Relaxed structures from a DFT study of one Au atom on free-standing monolayer 1H-WSe2 with two neighbouring Se vacancies in the upper face

They can include metastable forms and reference structures, such as a clean host or a free molecule. Learned potentials proposed many of the starting structures, and made any amorphous part.

A slab (AuSe52W27, net moment 1 μB), relaxed in r2SCAN+rVV10:
80
Lattice="14.8463 8.5715 0 -14.8463 8.5715 0 0 0 17" pbc="T T F"
Se 0.851 15.695 6.651
Se -12.328 9.995 6.828
Se -2.444 15.703 6.83
Se -0.802 1.372 6.886
Se -5.757 4.274 6.949
Se -2.465 4.258 6.909
Se 0.856 4.288 6.873
Se 4.15 4.275 6.939
Se -7.413 7.136 6.935
Se -4.112 7.129 6.949
Se -0.81 7.128 6.94
Se 2.501 7.138 6.938
Se -10.722 7.158 6.87
Se -9.053 10 6.93
Se -2.457 9.986 6.934
Se 0.842 9.984 6.922
Se 4.142 9.992 6.937
Se 7.444 9.991 6.949
Se 10.742 10.002 6.909
Se -4.112 12.839 6.92
Se -0.795 12.836 6.868
Se 2.463 12.848 6.871
Se 5.79 12.848 6.917
Se -7.403 12.852 6.948
Se 5.8 7.137 6.954
Se 9.111 7.145 6.954
Se -5.76 9.987 6.951
W -12.497 8.074 8.43
W -0.712 16.494 8.422
W -2.454 2.345 8.55
W 0.877 2.359 8.478
W -2.43 13.824 8.541
W 4.098 13.821 8.534
W 0.808 13.938 8.454
W -7.423 5.234 8.599
W -4.096 5.217 8.608
W -0.801 5.189 8.577
W 2.482 5.22 8.588
W 5.793 5.227 8.614
W -9.086 8.092 8.578
W -5.768 8.079 8.613
W -2.458 8.087 8.607
W 0.846 8.087 8.598
W 4.143 8.092 8.612
W 7.453 8.093 8.617
W 10.819 8.105 8.582
W -10.732 10.916 8.579
W -7.413 10.945 8.61
W -4.097 10.948 8.602
W 9.102 10.935 8.61
W -0.795 10.958 8.579
W 2.474 10.963 8.577
W 5.785 10.956 8.601
W -5.738 13.8 8.604
Se -2.425 4.226 10.247
Se 0.832 4.204 10.222
Se -10.865 7.16 10.163
Se -12.47 9.883 10.207
Se -4.058 12.872 10.246
Se -0.751 12.949 10.193
Se 5.735 12.882 10.24
Se 2.405 12.959 10.178
Se -2.294 15.725 10.224
Au -0.732 1.227 10.349
Se 4.12 4.247 10.256
Se -5.765 4.278 10.266
Se -7.45 7.136 10.264
Se -4.105 7.126 10.273
Se -0.802 7.106 10.25
Se 2.487 7.123 10.265
Se 5.796 7.137 10.279
Se 9.15 7.147 10.254
Se -9.089 9.979 10.258
Se -5.754 9.994 10.271
Se -2.436 10.01 10.263
Se 0.842 10.009 10.254
Se 4.121 10.022 10.262
Se 7.439 10.002 10.274
Se 10.795 9.977 10.26
Se -7.395 12.852 10.275

A slab (AuSe52W27, net moment 1 μB), relaxed in r2SCAN+rVV10:
80
Lattice="14.8463 8.5715 0 -14.8463 8.5715 0 0 0 17" pbc="T T F"
Au -13.863 9.106 5.648
Se -0.854 1.412 7.675
Se 0.795 15.7 7.675
Se 12.394 7.156 7.846
Se 2.447 1.413 7.881
Se -2.5 4.274 7.921
Se 0.831 4.263 7.908
Se -10.74 7.161 7.908
Se 10.732 10.022 7.931
Se 2.451 12.841 7.922
Se -0.801 12.855 7.931
Se -5.785 4.288 7.984
Se 4.126 4.259 8.017
Se 7.424 4.287 8.034
Se 2.48 7.124 8
Se 5.781 7.127 8.029
Se 9.09 7.148 8
Se -7.437 7.158 8
Se -4.138 7.154 8
Se -0.832 7.152 7.971
Se -9.095 10.016 8.017
Se -5.784 10.015 8.029
Se -2.48 10.011 8.001
Se 0.821 9.99 7.985
Se 4.126 9.983 8
Se 7.429 9.991 8.001
Se 5.777 12.847 7.971
Se -4.112 12.87 8
W 14.128 8.158 9.354
W -2.36 2.325 9.511
W 0.678 2.263 9.46
W -12.549 8.028 9.46
W 0.833 13.937 9.512
W -7.437 5.241 9.649
W -4.121 5.222 9.638
W -0.829 5.195 9.582
W 2.451 5.192 9.643
W -9.125 8.099 9.643
W 0.82 8.082 9.65
W 10.819 8.128 9.593
W -0.81 10.975 9.643
W 2.461 10.964 9.638
W 9.099 10.955 9.643
W 4.084 13.828 9.582
W -2.399 13.878 9.593
W 4.051 2.34 9.664
W 5.764 5.222 9.695
W 9.1 5.255 9.676
W -5.786 8.096 9.677
W -2.473 8.094 9.657
W 4.118 8.085 9.677
W 7.447 8.098 9.676
W -7.442 10.953 9.695
W -4.11 10.973 9.676
W 5.773 10.955 9.657
Se 2.183 1.261 11.201
Se 0.75 4.121 11.216
Se -2.42 4.184 11.238
Se -10.903 7.161 11.216
Se 12.65 7.304 11.185
Se 10.868 10.01 11.247
Se -0.744 12.98 11.247
Se 2.413 12.955 11.238
Se 4.07 4.238 11.335
Se -5.77 4.284 11.31
Se -7.472 7.143 11.319
Se -4.116 7.121 11.321
Se -0.825 7.085 11.29
Se 2.45 7.101 11.319
Se 5.782 7.144 11.345
Se 9.171 7.184 11.305
Se -9.142 9.978 11.334
Se -5.769 10.007 11.345
Se -2.45 10.016 11.324
Se 0.824 10.005 11.31
Se 4.109 10.018 11.321
Se 7.449 10.014 11.324
Se -4.039 12.922 11.305
Se 5.723 12.887 11.29
Se 7.439 4.295 11.352

A slab (AuSe52W27, net moment 1 μB), relaxed in r2SCAN+rVV10:
80
Lattice="14.8463 8.5715 0 -14.8463 8.5715 0 0 0 17" pbc="T T F"
Au 2.142 15.057 5.639
Se -0.879 1.438 7.689
Se 0.79 15.693 7.719
Se 2.438 1.42 7.889
Se -2.513 4.286 7.93
Se 0.819 4.274 7.921
Se -10.746 7.172 7.92
Se 12.38 7.173 7.866
Se 10.714 10.03 7.938
Se 2.442 12.848 7.923
Se -0.818 12.863 7.935
Se -5.796 4.298 7.993
Se 4.11 4.265 8.024
Se 7.41 4.294 8.042
Se 2.466 7.135 8.009
Se 5.765 7.135 8.038
Se -7.446 7.168 8.011
Se -4.149 7.163 8.011
Se -0.844 7.162 7.982
Se 9.071 7.155 8.007
Se -9.108 10.022 8.028
Se -5.797 10.024 8.04
Se -2.492 10.02 8.012
Se 0.809 10 7.996
Se 4.112 9.991 8.009
Se 7.415 9.999 8.009
Se -4.124 12.881 8.011
Se 5.767 12.856 7.977
W 14.085 8.196 9.385
W -2.37 2.329 9.513
W 0.666 2.273 9.472
W -12.544 8.031 9.477
W 0.827 13.941 9.511
W -4.133 5.23 9.647
W -0.842 5.206 9.594
W 10.795 8.134 9.604
W 4.074 13.838 9.588
W -2.411 13.89 9.604
W 4.028 2.34 9.663
W 2.438 5.204 9.653
W 5.749 5.228 9.702
W -7.449 5.251 9.659
W 9.085 5.264 9.685
W -9.127 8.108 9.663
W -5.796 8.105 9.689
W -2.484 8.104 9.669
W 0.807 8.092 9.661
W 4.104 8.093 9.687
W 7.431 8.105 9.685
W -7.456 10.962 9.705
W -4.124 10.983 9.687
W -0.822 10.988 9.652
W 2.451 10.971 9.652
W 5.759 10.964 9.665
W 9.085 10.965 9.651
Se 2.166 1.264 11.213
Se 0.738 4.13 11.226
Se -2.431 4.188 11.245
Se -10.905 7.165 11.232
Se 12.621 7.316 11.202
Se 2.404 12.966 11.247
Se 4.055 4.24 11.338
Se -5.782 4.291 11.32
Se -7.478 7.15 11.335
Se -4.126 7.129 11.333
Se -0.837 7.095 11.303
Se 2.437 7.11 11.331
Se 9.15 7.192 11.316
Se -9.159 9.991 11.343
Se -2.462 10.028 11.334
Se 0.81 10.016 11.321
Se 4.098 10.026 11.332
Se 7.435 10.023 11.331
Se 10.855 10.019 11.253
Se -4.053 12.933 11.314
Se 5.711 12.895 11.298
Se -0.753 12.993 11.254
Se 7.424 4.304 11.361
Se 5.766 7.15 11.353
Se -5.782 10.018 11.356

A slab (AuSe52W27, net moment 1 μB), relaxed in r2SCAN+rVV10:
80
Lattice="14.8463 8.5715 0 -14.8463 8.5715 0 0 0 17" pbc="T T F"
Au 11.763 9.213 5.67
Se -0.849 1.412 7.651
Se 0.805 15.684 7.66
Se -2.447 15.716 7.817
Se -2.487 4.268 7.894
Se 0.843 4.253 7.9
Se -10.735 7.156 7.899
Se -12.392 9.978 7.872
Se 10.747 10.009 7.918
Se -0.796 12.849 7.911
Se 2.459 12.839 7.902
Se -5.78 4.284 7.965
Se 4.131 4.25 7.998
Se -4.13 7.144 7.982
Se -0.823 7.146 7.952
Se 2.487 7.119 7.981
Se 5.787 7.12 8.009
Se 9.095 7.137 7.972
Se -7.431 7.151 7.982
Se -9.091 10.007 7.998
Se -5.778 10.005 8.01
Se -2.473 10.004 7.983
Se 0.828 9.985 7.966
Se 4.13 9.979 7.981
Se 7.431 9.985 7.981
Se -7.416 12.849 8.013
Se 5.784 12.842 7.955
Se -4.103 12.86 7.983
W -0.724 16.722 9.326
W -2.336 2.309 9.476
W 0.688 2.257 9.457
W -12.543 8.016 9.453
W 0.838 13.942 9.484
W -7.43 5.236 9.633
W -4.111 5.208 9.615
W -0.819 5.19 9.564
W 2.461 5.189 9.628
W -9.116 8.091 9.628
W -2.464 8.087 9.639
W 0.828 8.077 9.631
W 10.827 8.111 9.567
W -10.796 10.899 9.638
W 5.778 10.948 9.64
W -0.802 10.969 9.624
W 2.466 10.96 9.619
W 9.093 10.955 9.63
W 4.093 13.821 9.567
W -2.39 13.866 9.581
W 5.771 5.213 9.674
W -5.779 8.087 9.659
W 4.125 8.08 9.658
W 7.457 8.091 9.654
W -7.437 10.945 9.675
W -4.105 10.964 9.658
W -5.74 13.819 9.653
Se 0.759 4.12 11.203
Se -2.408 4.168 11.212
Se -10.894 7.153 11.204
Se -12.658 9.822 11.192
Se 10.879 10.001 11.215
Se -0.732 12.976 11.229
Se 2.416 12.955 11.217
Se -2.19 15.867 11.165
Se 4.078 4.228 11.313
Se -5.762 4.278 11.294
Se -7.464 7.137 11.304
Se -4.107 7.109 11.3
Se -0.817 7.079 11.272
Se 2.459 7.098 11.303
Se 5.79 7.137 11.322
Se 9.179 7.176 11.282
Se -9.138 9.973 11.314
Se -5.764 9.998 11.326
Se -2.443 10.009 11.305
Se 0.831 10.001 11.292
Se 4.113 10.013 11.303
Se 7.453 10.005 11.307
Se -7.4 12.859 11.33
Se -4.035 12.913 11.287
Se 5.731 12.879 11.274

A slab (AuSe52W27, net moment 1 μB), relaxed in r2SCAN+rVV10:
80
Lattice="14.8463 8.5715 0 -14.8463 8.5715 0 0 0 17" pbc="T T F"
Au 0.83 0.668 5.642
Se -0.85 1.408 7.682
Se 0.797 15.696 7.681
Se 2.45 1.414 7.886
Se -2.501 4.273 7.928
Se 0.831 4.262 7.913
Se -10.738 7.16 7.913
Se 12.394 7.155 7.853
Se 10.731 10.022 7.938
Se 2.451 12.841 7.926
Se -0.802 12.854 7.937
Se -5.785 4.287 7.991
Se 4.126 4.258 8.023
Se 7.424 4.286 8.04
Se 2.48 7.123 8.005
Se 5.781 7.127 8.035
Se 9.09 7.148 8.007
Se -7.437 7.157 8.006
Se -4.138 7.153 8.006
Se -0.832 7.151 7.977
Se -9.095 10.016 8.023
Se -5.784 10.014 8.035
Se -2.48 10.01 8.007
Se 0.821 9.989 7.99
Se 4.126 9.983 8.006
Se 7.429 9.99 8.007
Se 5.778 12.846 7.977
Se -4.112 12.869 8.006
W -0.716 16.726 9.361
W -2.362 2.325 9.519
W 0.679 2.261 9.466
W -12.547 8.027 9.464
W 0.833 13.938 9.515
W -4.122 5.222 9.644
W -0.829 5.194 9.588
W 2.451 5.192 9.649
W -9.124 8.098 9.649
W 10.819 8.128 9.599
W -0.81 10.974 9.649
W 2.461 10.963 9.643
W 9.098 10.954 9.65
W 4.084 13.827 9.588
W -2.399 13.877 9.599
W 4.051 2.338 9.67
W -7.438 5.24 9.655
W 5.763 5.221 9.701
W 9.1 5.254 9.682
W -5.786 8.096 9.683
W -2.473 8.094 9.663
W 0.82 8.082 9.655
W 4.118 8.084 9.683
W 7.447 8.097 9.683
W -7.443 10.952 9.701
W -4.111 10.972 9.682
W 5.772 10.954 9.663
Se 2.182 1.259 11.207
Se 0.75 4.12 11.222
Se -2.421 4.184 11.244
Se -10.903 7.16 11.221
Se 12.65 7.302 11.191
Se 2.413 12.956 11.243
Se 4.069 4.237 11.34
Se -5.77 4.283 11.316
Se -7.472 7.143 11.325
Se -4.116 7.121 11.327
Se -0.825 7.085 11.296
Se 2.449 7.101 11.325
Se 9.171 7.184 11.311
Se -9.142 9.977 11.34
Se -2.45 10.016 11.329
Se 0.824 10.005 11.316
Se 4.108 10.018 11.327
Se 7.448 10.013 11.33
Se 10.868 10.01 11.253
Se -4.04 12.922 11.311
Se 5.723 12.886 11.296
Se -0.744 12.979 11.252
Se 7.439 4.295 11.358
Se 5.781 7.143 11.351
Se -5.769 10.007 11.351

A slab (AuSe52W27, net moment 1 μB), relaxed in r2SCAN+rVV10:
80
Lattice="14.8463 8.5715 0 -14.8463 8.5715 0 0 0 17" pbc="T T F"
Se -0.831 1.441 6.651
Se 2.49 1.449 6.827
Se 12.376 7.155 6.829
Se -5.781 4.289 6.922
Se -2.49 4.261 6.87
Se 0.837 4.259 6.869
Se 4.133 4.283 6.93
Se -10.707 7.149 6.873
Se -7.416 7.149 6.938
Se -4.123 7.143 6.936
Se -0.826 7.142 6.916
Se 2.473 7.136 6.934
Se 9.062 7.143 6.921
Se -9.07 10.009 6.939
Se -2.473 10.003 6.948
Se 0.822 10.001 6.948
Se 4.117 9.998 6.949
Se 7.418 10.002 6.934
Se 10.717 10.017 6.868
Se -7.419 12.858 6.948
Se -0.814 12.854 6.908
Se 2.455 12.86 6.908
Se 5.766 12.858 6.94
Se 0.786 15.743 6.885
Se 5.768 7.142 6.95
Se -5.767 10.007 6.954
Se -4.104 12.87 6.954
W 0.742 2.264 8.428
W 13.926 8.259 8.421
W -2.374 2.283 8.454
W -0.83 5.19 8.533
W -12.368 8.133 8.477
W 10.757 8.107 8.541
W 0.803 13.826 8.549
W 4.086 2.371 8.579
W -7.422 5.242 8.597
W -4.117 5.213 8.576
W 2.464 5.209 8.577
W 5.771 5.231 8.61
W 9.081 5.255 8.604
W -9.086 8.092 8.588
W -5.768 8.093 8.612
W -2.467 8.083 8.6
W 0.82 8.078 8.598
W 4.111 8.089 8.613
W 7.431 8.102 8.603
W -7.424 10.955 8.615
W -4.113 10.96 8.617
W -0.826 10.968 8.609
W 2.469 10.968 8.607
W 5.773 10.952 8.606
W 9.091 10.956 8.579
W 4.091 13.835 8.576
W -2.419 13.87 8.581
Se 2.321 1.382 10.206
Se 0.766 4.134 10.162
Se -2.422 4.156 10.177
Se -0.824 7.077 10.239
Se -10.792 7.171 10.221
Se 9.117 7.173 10.246
Se 12.471 7.274 10.224
Se 10.837 9.998 10.193
Se 2.446 12.911 10.247
Se 5.752 12.876 10.25
Se -5.759 4.277 10.254
Se 4.096 4.263 10.258
Se 7.431 4.293 10.275
Se -7.436 7.144 10.265
Se -4.108 7.109 10.262
Se 2.454 7.103 10.263
Se 5.776 7.144 10.271
Se -9.109 9.997 10.256
Se -5.769 10.003 10.279
Se -2.465 9.993 10.274
Se 0.821 9.992 10.265
Se 4.117 10.005 10.273
Se 7.449 10.009 10.263
Se -4.083 12.903 10.253
Se -0.809 12.912 10.258
Au 0.695 15.875 10.349
